Relaxed point defects in In2Ga7AlAs10 (P1)

Each is one defect in a periodic cell, named by the atoms that it adds and removes. Nearby atoms may have rearranged, and its site needn't be the most stable one. Unless it was free, the lattice is the bulk crystal's, which may come from another functional.

As in place of one In atom (Al3As31Ga21In5, charge +1, atomic moments summing to 0.6 μB), relaxed in r2SCAN+rVV10:
60
Lattice="6.9934 -6.6613 0.0006 -3.497 -6.6595 10.1035 -3.4945 -6.6611 -10.1057" pbc="T T T"
In -2.33 -6.653 -8.086
Ga 1.164 -13.336 -6.012
As 1.158 -10.868 -6.027
Ga -1.141 -9.979 -6.048
As -1.108 -7.523 -5.938
As -2.386 -10.883 -4.161
As 2.365 -14.194 -4.063
As 4.633 -10.844 -4.144
Ga -4.662 -10.012 -4.073
As 2.34 -7.52 -4.069
Ga -2.321 -13.33 -4.024
Ga 2.309 -9.981 -4.048
Ga -2.33 -6.669 -4.008
Ga 1.214 -13.334 -2.086
Ga 1.181 -6.659 -2.091
In -1.173 -16.637 -2.015
As -1.132 -14.023 -2.001
As -5.714 -10.892 -2.036
As 1.285 -10.88 -2.032
In -1.184 -9.998 -2.014
As -1.143 -7.372 -2.001
As 1.249 -4.177 -2.04
As -1.176 -3.344 -2.018
As -4.601 -14.209 -0.121
As 2.382 -14.205 -0.136
As 2.357 -7.521 -0.133
Al -2.332 -13.326 0.008
Ga -4.656 -10 -0.006
Ga 2.324 -9.962 -0.031
Al -2.34 -6.663 -0.007
Al 4.636 -6.707 0.022
Ga 2.326 -3.324 0.021
As -2.394 -17.573 0.108
As -2.386 -10.883 0.133
As 4.639 -10.841 0.117
As 1.126 -17.357 2.012
As -1.306 -14.216 2.032
In 1.151 -13.323 2.004
As 1.156 -10.696 1.995
As -1.302 -7.519 2.03
In 1.164 -6.657 2.041
As 1.157 -4.034 2.036
Ga -1.226 -16.664 2.073
Ga -1.197 -9.97 2.053
As 5.695 -7.532 2.051
Ga -1.178 -3.305 2.107
As -2.342 -10.859 4.035
Ga -4.626 -9.972 4.004
Ga 2.322 -10.009 4.037
As 2.391 -14.193 4.148
Ga -2.33 -13.324 4.058
As 4.625 -10.862 4.062
Ga -2.327 -6.661 4.072
As 2.389 -7.558 4.17
As 1.097 -10.908 5.97
Ga -1.18 -9.99 5.997
As -1.123 -7.534 6.018
Ga 1.146 -13.369 6.064
Ga -2.247 -6.695 8.015
As 2.368 -14.101 8.1

In in place of one As atom (Al3As29Ga21In7, charge -2), loosely relaxed in r2SCAN+rVV10:
60
Lattice="6.9934 -6.6613 0.0006 -3.497 -6.6595 10.1035 -3.4945 -6.6611 -10.1057" pbc="T T T"
As 1.058 -10.895 -9.962
In -2.3 -6.655 -8.089
Ga 1.186 -13.339 -6.054
As 1.084 -10.88 -6.019
Ga -1.184 -10.033 -6.03
As -1.098 -7.598 -5.924
As 2.367 -14.195 -4.084
As -2.429 -10.898 -4.138
As 4.631 -10.875 -4.138
Ga -4.7 -10.002 -4.116
Ga 2.361 -9.996 -4.121
As 2.389 -7.523 -4.092
Ga -2.329 -13.349 -4.009
Ga -2.323 -6.664 -4.04
Ga 1.232 -13.278 -2.114
As -5.665 -10.874 -2.094
As 1.332 -10.836 -2.071
Ga 1.217 -6.688 -2.108
As 1.255 -4.235 -2.071
As -1.109 -14.014 -1.987
In -1.134 -9.985 -2.043
As -1.132 -7.369 -2.011
In -1.199 -3.316 -2.009
In -1.117 -16.643 -1.931
As -4.601 -14.265 -0.157
As 2.405 -14.161 -0.187
Ga -4.626 -9.963 -0.077
As 2.386 -7.552 -0.132
Ga 2.313 -3.374 -0.06
Al -2.366 -13.289 -0.008
Ga 2.332 -10.003 0.005
Al -2.335 -6.65 -0.006
Al 4.665 -6.671 0.035
As 4.609 -10.881 0.139
As -2.337 -10.849 0.081
In 1.12 -17.297 1.971
As -1.371 -14.158 2.033
In 1.148 -13.4 2.014
As 1.132 -10.736 2.01
As 5.714 -7.589 2.037
As -1.307 -7.55 2.033
In 1.155 -6.656 2.015
As 1.133 -4.035 2.004
Ga -1.286 -16.625 2.105
Ga -1.221 -10.012 2.083
Ga -1.225 -3.342 2.076
As 4.629 -10.87 4.037
Ga -4.621 -9.983 4.039
Ga 2.329 -10.005 4.021
Ga -2.349 -13.291 4.082
As -2.309 -10.833 4.118
Ga -2.331 -6.661 4.082
As 2.404 -14.176 4.207
As 2.392 -7.55 4.158
As 1.164 -10.837 6.004
Ga -1.116 -10.003 6.048
As -1.133 -7.54 6.035
Ga 1.184 -13.279 6.102
Ga -2.266 -6.664 8.028
As 2.37 -14.014 8.119

In in place of one As atom (Al3As29Ga21In7, charge -1, atomic moments summing to 0.6 μB), loosely relaxed in r2SCAN+rVV10:
60
Lattice="6.9934 -6.6613 0.0006 -3.497 -6.6595 10.1035 -3.4945 -6.6611 -10.1057" pbc="T T T"
As 1.039 -10.905 -9.97
In -2.312 -6.699 -8.095
Ga 1.178 -13.345 -6.052
As 1.074 -10.884 -6.037
Ga -1.199 -10.043 -6.045
As -1.11 -7.609 -5.931
As 4.611 -10.879 -4.235
As 2.36 -14.194 -4.076
As -2.426 -10.902 -4.131
Ga -4.689 -9.997 -4.061
Ga 2.341 -9.998 -4.142
As 2.379 -7.532 -4.094
Ga -2.331 -6.671 -4.052
Ga -2.331 -13.35 -4.01
Ga 1.215 -13.29 -2.111
As 1.335 -10.847 -2.075
In -1.123 -9.97 -2.06
Ga 1.213 -6.69 -2.111
As 1.25 -4.239 -2.077
In -1.203 -3.327 -2.065
As -1.121 -14.018 -1.986
As -5.68 -10.869 -1.999
As -1.14 -7.356 -2.017
In -1.145 -16.642 -1.933
As -4.607 -14.271 -0.157
As 2.398 -14.145 -0.161
Ga -4.519 -9.911 -0.05
As 2.376 -7.556 -0.139
Ga 2.293 -3.377 -0.057
Al -2.376 -13.3 -0.008
Ga 2.343 -10.002 -0.009
Al 4.652 -6.684 0.03
Al -2.328 -6.647 0.001
As -2.294 -10.857 0.097
As 4.617 -10.878 0.116
In 1.099 -17.336 2
As -1.382 -14.154 2.035
In 1.123 -13.374 2.025
As 1.16 -10.726 2.006
As 5.698 -7.595 2.037
As -1.304 -7.542 2.038
In 1.161 -6.661 2.016
As 1.12 -4.044 1.999
Ga -1.307 -16.614 2.08
Ga -1.178 -9.994 2.091
Ga -1.228 -3.345 2.079
Ga 2.339 -10.003 4.027
Ga -4.518 -9.919 4.032
Ga -2.365 -13.307 4.087
As 4.64 -10.861 4.071
As -2.272 -10.845 4.112
Ga -2.316 -6.649 4.085
As 2.409 -14.148 4.197
As 2.388 -7.551 4.162
As 1.161 -10.845 5.994
As -1.136 -7.53 6.045
Ga 1.169 -13.288 6.108
Ga -1.11 -9.989 6.064
Ga -2.277 -6.666 8.039
As 2.363 -14.026 8.114

As in place of one Al atom (Al5As61Ga42In12, charge +2), relaxed in r2SCAN+rVV10:
120
Lattice="-10.4904 0.0018 10.1029 -10.4879 0.0002 -10.1063 6.9941 -13.322 0.0001" pbc="T T T"
In -2.33 -13.319 -8.095
As -4.798 -7.545 -8.076
As -9.35 -4.037 -8.109
As -11.788 -0.876 -8.069
Ga -4.704 -9.996 -8.025
Ga -8.14 -10.005 -6.091
Ga -1.159 -10.007 -6.077
Ga -8.142 -3.325 -6.104
As -5.845 -10.86 -6.043
Ga -5.824 -6.662 -6.032
As -5.853 -4.2 -6.036
As -8.105 -0.875 -5.951
Ga -12.821 -0.005 -6.036
As -8.095 -7.552 -5.929
As -9.375 -10.871 -4.178
As -2.382 -10.875 -4.161
As -9.386 -4.194 -4.189
As -2.377 -4.211 -4.161
Ga -4.658 -10.008 -4.079
As -11.65 -7.541 -4.096
As -4.659 -7.535 -4.065
Ga -9.393 -6.628 -4.076
Ga -11.657 -3.316 -4.089
Ga -4.647 -3.332 -4.09
As -11.63 -0.857 -4.075
As -4.637 -0.866 -4.074
Ga -2.354 -6.659 -3.998
Ga -16.325 -0.008 -4.033
Ga -9.332 -0.008 -4.034
As -8.139 -7.381 -2.051
Ga 1.204 -6.662 -2.088
Ga -12.775 -6.63 -2.14
Ga -5.748 -6.629 -2.061
As -12.692 -4.197 -2.063
In -8.117 -3.317 -2.095
Ga -12.775 -0.015 -2.085
Ga -5.78 -0.003 -2.088
As -12.685 -10.86 -2.043
As -5.679 -10.875 -2.037
As 1.301 -10.872 -2.038
In -8.156 -10.066 -2.019
In -1.162 -9.99 -2.018
As -1.137 -7.367 -2.002
As -5.672 -4.195 -2.039
In -15.165 -3.321 -2.023
In -1.16 -3.32 -2.015
As -15.124 -0.698 -2.011
As -8.134 -0.701 -2.005
As -4.6 -7.552 -0.136
As -11.636 -7.532 -0.115
As 2.383 -7.547 -0.136
As -18.605 -0.885 -0.138
As -11.598 -0.9 -0.131
As -4.614 -0.872 -0.137
Ga -11.618 -10.036 -0.01
Ga -4.638 -9.998 -0.009
Ga 2.346 -9.993 -0.007
Al -16.334 -6.652 0.006
As -9.338 -6.666 0.002
Al -2.329 -6.654 0.009
Ga -18.634 -3.331 -0.011
Ga -11.702 -3.347 -0.013
Ga -4.632 -3.309 -0.008
Al -16.334 -0.033 0.005
Al -9.337 -0.005 0.007
Al -2.342 -0.004 0.009
As -9.363 -10.896 0.125
As -2.373 -10.883 0.133
As 4.613 -10.879 0.134
As -16.361 -4.209 0.128
As -9.36 -4.183 0.111
As -2.375 -4.21 0.132
As -12.843 -10.68 1.997
As -5.848 -10.684 1.997
As 1.137 -10.696 1.999
As -1.3 -7.544 2.037
In 1.161 -6.658 2.018
In -5.758 -6.628 2.003
As -12.855 -4.021 2.016
As -5.831 -4.026 2.001
As -15.286 -0.876 2.037
As -8.299 -0.905 2.026
In -12.823 0.002 2.015
In -5.828 -0.003 2.013
Ga -8.203 -10.036 2.068
Ga -1.205 -9.991 2.088
As -8.275 -7.529 2.063
In -12.846 -6.623 2.094
Ga -8.166 -3.352 2.14
Ga -15.208 -3.323 2.086
Ga -1.203 -3.323 2.086
Ga -4.65 -10.004 4.027
Ga -11.653 -3.31 4.033
Ga -4.641 -3.324 4.033
As -2.356 -10.869 4.061
As -9.348 -10.847 4.067
Ga -2.349 -6.659 4.053
Ga -9.377 -6.629 4.117
As -9.36 -4.182 4.089
As -2.353 -4.197 4.064
Ga -16.318 -0.004 4.072
Ga -9.322 -0.019 4.075
As -11.621 -7.555 4.186
As -4.622 -7.551 4.163
As -11.605 -0.866 4.16
As -4.61 -0.877 4.157
As -5.877 -10.875 5.939
As -5.874 -4.213 5.935
Ga -8.149 -10.006 6.035
Ga -1.165 -10.013 6.025
As -8.113 -7.535 6.023
As -8.131 -0.869 6.035
Ga -5.816 -6.66 6.09
Ga -8.145 -3.335 6.053
Ga -12.829 -0.006 6.085
Ga -9.279 -0.002 8.02
In -4.671 -10.003 8.091
As -4.616 -7.375 8.122
As -9.192 -4.213 8.069
As -11.625 -0.694 8.1

As in place of one Ga atom (Al6As61Ga41In12, charge +2), relaxed in r2SCAN+rVV10:
120
Lattice="-10.4904 0.0018 10.1029 -10.4879 0.0002 -10.1063 6.9941 -13.322 0.0001" pbc="T T T"
As -4.794 -7.537 -8.066
As -9.347 -4.03 -8.104
As -11.792 -0.881 -8.068
In -9.326 -0.001 -8.09
Ga -4.697 -9.98 -8.016
Ga -8.163 -9.981 -6.094
Ga -1.134 -9.988 -6.111
Ga -8.147 -3.328 -6.085
As -5.869 -10.864 -6.032
Ga -5.83 -6.659 -6.042
As -5.854 -4.196 -6.037
As -8.101 -0.876 -5.95
Ga -12.824 -0.015 -6.033
As -8.102 -7.537 -5.944
As -9.356 -10.878 -4.171
As -2.359 -10.884 -4.194
As -9.367 -4.2 -4.165
As -2.376 -4.197 -4.164
Ga -4.604 -9.959 -4.121
As -11.627 -7.527 -4.063
As -4.616 -7.511 -4.088
Ga -4.66 -3.351 -4.072
Ga -11.646 -3.335 -4.064
As -11.622 -0.858 -4.074
As -4.64 -0.879 -4.059
Ga -9.339 -6.652 -4.043
Ga -2.323 -6.643 -4.038
Ga -16.326 -0.012 -4.031
Ga -9.322 -0.016 -4.032
As -5.71 -10.863 -2.076
In -1.14 -9.949 -2.095
Ga -12.776 -6.66 -2.081
Ga -5.813 -6.682 -2.137
Ga 1.224 -6.655 -2.085
Ga -12.775 -0.051 -2.077
Ga -5.781 -0.009 -2.077
As -12.687 -10.874 -2.034
As 1.302 -10.876 -2.029
In -8.222 -9.95 -2.006
As -8.15 -7.346 -2.009
As -1.13 -7.348 -2.017
As -12.686 -4.208 -2.039
As -5.688 -4.229 -2.026
In -15.148 -3.324 -2.013
In -8.155 -3.326 -2.016
In -1.161 -3.329 -2.011
As -15.128 -0.687 -2.005
As -8.131 -0.687 -1.999
As -11.608 -7.536 -0.131
As -4.623 -7.521 -0.116
As 2.379 -7.536 -0.133
As -18.602 -0.879 -0.134
As -11.615 -0.9 -0.132
As -4.614 -0.889 -0.131
Ga -11.655 -9.979 -0.006
As -4.654 -10 -0.005
Ga 2.352 -9.975 -0.009
Al -16.33 -6.658 0.011
Al -2.285 -6.678 0.017
Al -9.351 -6.641 0.005
Ga -11.644 -3.357 -0.004
Ga -18.629 -3.324 -0.007
Ga -4.642 -3.33 -0.007
Al -16.337 -0.008 0.009
Al -9.36 -0.043 0.008
Al -2.346 -0.003 0.012
As -9.383 -10.88 0.13
As -2.352 -10.856 0.119
As 4.611 -10.877 0.135
As -16.362 -4.21 0.133
As -9.365 -4.2 0.134
As -2.383 -4.233 0.137
As -12.849 -10.696 1.998
As -5.848 -10.708 2.048
As 1.126 -10.701 1.979
As -8.311 -7.521 2.033
In -12.823 -6.653 2.018
In 1.185 -6.649 2.017
As -12.847 -4.027 2.009
As -5.851 -4.032 1.998
As -15.296 -0.871 2.041
As -8.295 -0.866 2.038
In -12.819 -0.073 2.017
In -5.822 -0.005 2.017
Ga -8.241 -9.953 2.061
Ga -1.201 -9.951 2.146
As -1.292 -7.524 2.063
In -5.863 -6.649 2.093
Ga -15.193 -3.328 2.086
Ga -8.203 -3.325 2.092
Ga -1.204 -3.332 2.092
Ga -11.639 -3.33 4.022
Ga -4.653 -3.336 4.03
As -9.321 -10.86 4.065
As -2.333 -10.865 4.095
Ga -4.593 -9.955 4.078
Ga -9.33 -6.659 4.087
Ga -2.318 -6.642 4.097
As -9.344 -4.194 4.073
As -2.352 -4.181 4.076
Ga -16.314 -0.011 4.086
Ga -9.318 -0.014 4.084
As -11.601 -7.54 4.156
As -4.591 -7.52 4.186
As -11.597 -0.873 4.171
As -4.612 -0.883 4.16
As -5.892 -10.879 5.927
As -5.879 -4.206 5.946
Ga -8.16 -9.982 6.036
As -8.127 -7.52 6.033
Ga -8.156 -3.338 6.039
As -8.132 -0.869 6.041
Ga -1.143 -9.991 6.063
Ga -5.834 -6.655 6.105
Ga -12.835 -0.015 6.088
Ga -9.284 -0.005 8.023
In -4.656 -9.981 8.087
As -4.631 -7.362 8.111
As -9.187 -4.207 8.072
As -11.631 -0.698 8.105

As in place of one In atom (Al6As61Ga42In11, charge +2), relaxed in r2SCAN+rVV10:
120
Lattice="-10.4904 0.0018 10.1029 -10.4879 0.0002 -10.1063 6.9941 -13.322 0.0001" pbc="T T T"
As -4.798 -7.53 -8.07
As -9.342 -4.014 -8.098
As -11.802 -0.888 -8.081
In -9.336 -0.015 -8.108
Ga -4.725 -9.975 -8.035
Ga -8.144 -3.314 -6.075
As -5.794 -10.866 -6.024
Ga -8.101 -9.988 -6.045
Ga -5.833 -6.65 -6.042
As -5.849 -4.183 -6.038
As -8.108 -0.851 -5.95
Ga -12.811 -0.016 -6.034
As -8.098 -7.538 -5.943
As -9.371 -10.878 -4.17
As -9.372 -4.212 -4.177
As -2.366 -4.237 -4.152
As -2.307 -10.836 -4.083
As -11.627 -7.527 -4.069
As -4.652 -7.515 -4.073
Ga -2.358 -6.698 -4.075
Ga -4.651 -3.351 -4.07
Ga -11.641 -3.332 -4.077
As -11.619 -0.852 -4.07
As -4.633 -0.865 -4.074
Ga -4.655 -9.964 -4.031
Ga -9.333 -6.665 -4.032
Ga -16.326 -0.011 -4.024
Ga -9.311 -0.035 -3.995
Ga 1.262 -6.7 -2.092
Ga -12.767 -6.649 -2.085
Ga -5.797 -6.648 -2.088
Ga -12.784 -0.008 -2.09
Ga -5.814 -0.042 -2.093
As -12.682 -10.868 -2.048
As -5.705 -10.874 -2.042
As 1.205 -10.836 -2.043
In -8.175 -9.975 -2.022
As -1.143 -9.989 -2.027
As -1.131 -7.473 -2.017
As -8.136 -7.353 -2.008
As -12.675 -4.194 -2.04
As -5.691 -4.204 -2.04
In -8.165 -3.377 -2.02
In -15.143 -3.326 -2.021
In -1.16 -3.315 -2.019
As -15.124 -0.703 -2.007
As -8.13 -0.742 -2.001
Ga -4.653 -9.951 -0.054
As -11.605 -7.543 -0.139
As -4.637 -7.522 -0.132
As 2.386 -7.525 -0.113
As -18.6 -0.892 -0.147
As -11.603 -0.858 -0.137
As -4.619 -0.872 -0.137
As -2.3 -10.821 0.033
Ga -11.637 -9.986 0.003
Ga 2.311 -9.95 0.038
Al -9.34 -6.656 0.007
Al -2.366 -6.704 0.039
Al -16.315 -6.647 0.003
Ga -18.632 -3.341 -0.014
Ga -11.631 -3.315 -0.01
Ga -4.637 -3.335 -0.017
Al -16.333 -0.005 0.001
Al -9.323 -0.019 -0.021
Al -2.351 0 0.002
As -9.369 -10.877 0.126
As 4.578 -10.871 0.101
As -16.358 -4.205 0.127
As -9.37 -4.21 0.138
As -2.362 -4.248 0.11
As -12.869 -10.704 2.022
As -5.801 -10.702 1.982
As 1.171 -10.709 2.041
Ga -8.157 -9.978 2.043
As -8.286 -7.534 2.027
In -12.83 -6.639 1.986
In -5.834 -6.631 2.03
In 1.175 -6.628 2.033
As -12.844 -4.018 1.995
As -5.848 -4.01 1.995
As -15.286 -0.876 2.027
As -8.301 -0.847 2.034
In -12.821 -0.008 2.02
In -5.823 -0.015 2.027
Ga -1.145 -9.945 2.097
As -1.287 -7.517 2.055
Ga -15.189 -3.323 2.083
Ga -8.195 -3.306 2.074
Ga -1.206 -3.342 2.078
As -9.321 -10.864 4.022
As -2.372 -10.863 4.029
Ga -11.59 -9.955 4.001
Ga -4.67 -9.98 4.033
Ga -11.644 -3.341 4.022
Ga -4.647 -3.328 4.021
As -11.591 -7.519 4.126
Ga -2.334 -6.654 4.094
Ga -9.314 -6.644 4.055
As -9.342 -4.183 4.052
As -2.352 -4.19 4.067
Ga -16.311 -0.014 4.064
Ga -9.331 -0.015 4.087
As -4.606 -7.533 4.156
As -11.608 -0.885 4.165
As -4.603 -0.878 4.169
As -5.874 -4.201 5.937
As -5.914 -10.872 5.96
Ga -8.186 -9.956 5.976
Ga -1.156 -9.992 6.006
As -8.113 -7.508 6.007
Ga -8.159 -3.357 6.031
As -8.133 -0.881 6.038
Ga -5.807 -6.647 6.079
Ga -12.828 -0.008 6.082
Ga -9.277 0 8.015
In -4.652 -9.969 8.082
As -4.625 -7.35 8.1
As -9.209 -4.24 8.065
As -11.625 -0.696 8.1

Ga in place of one As atom (Al6As59Ga43In12, charge -2), relaxed in r2SCAN+rVV10:
120
Lattice="-10.4904 0.0018 10.1029 -10.4879 0.0002 -10.1063 6.9941 -13.322 0.0001" pbc="T T T"
In -2.334 -13.303 -8.081
As -4.822 -7.532 -8.081
As -9.348 -4.04 -8.112
As -11.786 -0.893 -8.073
Ga -4.708 -9.974 -8.002
Ga -8.124 -9.977 -6.09
Ga -1.153 -9.978 -6.063
As -5.855 -4.193 -6.058
Ga -8.131 -3.331 -6.095
As -5.842 -10.883 -6.028
As -8.098 -7.527 -5.976
Ga -5.767 -6.689 -5.961
As -8.105 -0.883 -5.954
Ga -12.822 -0.004 -6.042
As -9.355 -10.862 -4.165
As -2.39 -10.898 -4.172
As -9.36 -4.214 -4.172
As -2.361 -4.209 -4.171
Ga -4.649 -9.914 -4.076
As -11.62 -7.521 -4.072
Ga -4.625 -7.54 -4.075
Ga -4.656 -3.359 -4.075
Ga -11.635 -3.336 -4.079
As -11.623 -0.869 -4.074
As -4.636 -0.871 -4.071
Ga -9.319 -13.317 -4.031
Ga -9.307 -6.682 -4.038
Ga -2.414 -6.698 -4.006
Ga -9.312 0 -4.031
Ga -5.778 -6.688 -2.191
As -5.674 -10.901 -2.054
Ga -12.768 -6.666 -2.083
Ga 1.224 -6.674 -2.061
Ga -12.774 -0.004 -2.075
Ga -5.782 0 -2.085
As -12.677 -10.862 -2.042
As 1.294 -10.867 -2.039
In -8.115 -9.959 -2.022
In -1.175 -9.962 -2.049
As -8.158 -7.34 -1.978
As -1.1 -7.342 -2.009
As -12.678 -4.208 -2.039
As -5.694 -4.208 -2.023
In -15.15 -3.332 -2.015
In -8.137 -3.326 -2.019
In -1.17 -3.326 -2.034
As -15.124 -0.709 -2.007
As -8.132 -0.703 -2.001
As -4.641 -7.527 -0.163
As -11.64 -7.529 -0.101
As 2.406 -7.539 -0.121
As -18.599 -0.871 -0.126
As -11.601 -0.894 -0.131
As -4.607 -0.863 -0.126
Al -9.334 -13.307 0
Al -2.346 -13.31 0.002
Al 4.656 -13.314 0.014
Ga -11.636 -9.978 -0.004
Ga -4.654 -9.97 -0.031
Ga 2.353 -9.987 -0.014
Al -16.303 -6.671 0.001
Al -9.367 -6.674 0.011
Al -2.366 -6.682 -0.024
Ga -18.626 -3.325 -0.012
Ga -11.636 -3.338 0.006
Ga -4.652 -3.313 -0.02
As -9.361 -10.861 0.116
As -2.377 -10.864 0.115
As 4.626 -10.871 0.134
As -16.355 -4.217 0.133
As -9.366 -4.22 0.129
As -2.384 -4.222 0.116
In -5.822 -13.303 2.005
In 1.169 -13.304 2.018
As -12.843 -10.68 2.004
As -5.844 -10.682 1.994
As 1.141 -10.682 1.999
As -8.267 -7.532 2.022
As -1.328 -7.531 2.017
In -5.793 -6.67 1.996
In 1.146 -6.675 2.017
As -12.847 -4.042 2.008
As -5.849 -4.034 1.994
As -15.28 -0.862 2.023
As -8.292 -0.871 2.03
Ga -8.194 -9.984 2.084
Ga -1.21 -9.979 2.071
In -12.848 -6.683 2.072
Ga -15.192 -3.314 2.095
Ga -8.196 -3.327 2.085
Ga -1.207 -3.342 2.067
Ga -4.648 -9.992 4.023
Ga -11.647 -3.32 4.03
Ga -4.657 -3.337 4.018
As -9.344 -10.856 4.065
As -2.344 -10.851 4.065
Ga -9.312 -6.679 4.057
Ga -2.328 -6.673 4.074
As -9.346 -4.197 4.064
As -2.354 -4.198 4.064
As -11.6 -0.863 4.148
Ga -16.315 -0.004 4.072
Ga -9.322 0.002 4.071
As -11.569 -7.526 4.19
As -4.608 -7.539 4.161
As -4.609 -0.888 4.155
As -5.873 -10.872 5.942
As -5.874 -4.218 5.94
Ga -8.154 -9.996 6.032
Ga -1.145 -9.992 6.03
As -8.129 -7.523 6.036
Ga -8.154 -3.339 6.03
As -8.128 -0.862 6.033
Ga -5.832 -6.675 6.072
Ga -12.83 -0.008 6.078
Ga -2.283 -13.318 8.023
In -4.658 -9.982 8.089
As -4.631 -7.356 8.084
As -9.186 -4.207 8.067
As -11.623 -0.692 8.104
